Relaxed surfaces of Cs3Mo2O8 (C2/c)

Miller indices refer to the conventional cell with roughly a = 15.9 Å, b = 6.7 Å, c = 11.2 Å, beta = 106.0°. A slab's termination, or an adsorbate's site, needn't be the most stable one. Unless it was free, the lattice is the bulk crystal's, which may come from another functional.

A (100) slab (6 Cs, 4 Mo and 16 O atoms, net moment 2 μB), relaxed in r2SCAN+U:
26
Lattice="6.5326 0 0 0 11.2614 0 0 0 22.4373" pbc="T T F"
Cs 4.728 1.401 7.026
Cs 2.118 6.414 6.974
O 6.254 10.121 7.416
O 5.239 6.458 7.607
O 0.115 3.965 7.683
O 1.891 0.683 7.849
O 2.282 9.139 8.171
O 3.903 4.102 8.283
Mo 1.138 10.451 8.375
Mo 5.43 4.947 8.463
O 0.888 6.123 9.594
O 5.788 0.812 9.721
Cs 4.735 8.52 9.845
Cs 1.799 2.736 10.066
O 0.732 10.473 10.192
O 5.632 5.132 10.317
Mo 1.101 6.311 11.446
Mo 5.391 0.811 11.541
O 2.628 7.156 11.622
O 4.239 2.113 11.759
O 4.647 10.572 12.06
O 6.417 7.293 12.228
O 1.292 4.8 12.302
O 0.276 1.144 12.498
Cs 4.411 4.846 12.942
Cs 1.804 9.862 12.877

A (100) slab with H added as an adsorbate (6 Cs, 1 H, 4 Mo and 16 O atoms, net moment 1 μB), relaxed in r2SCAN+U with the first 10 atoms held:
27
Lattice="6.5326 0 0 0 11.2614 0 0 0 22.4373" pbc="T T F"
Cs 4.728 1.401 7.026
Cs 2.118 6.414 6.974
O 6.254 10.121 7.416
O 5.239 6.458 7.607
O 0.115 3.965 7.683
O 1.891 0.683 7.849
O 2.282 9.139 8.171
O 3.903 4.102 8.283
Mo 1.138 10.451 8.375
Mo 5.43 4.947 8.463
O 5.843 0.659 9.663
Cs 4.744 8.527 9.833
Cs 1.875 2.939 9.998
O 2.496 6.332 10.05
O 5.836 5.169 10.213
O 0.858 10.452 10.239
H 6.278 6.223 11.124
Mo 5.54 0.725 11.485
O 4.086 1.681 11.709
Mo 2.026 6.484 11.716
O 0.186 6.849 11.82
O 5.22 10.443 12.232
O 0.294 1.567 12.337
O 2.93 7.777 12.448
O 2.348 4.971 12.537
Cs 5.261 4.212 12.972
Cs 2.265 10.597 12.954
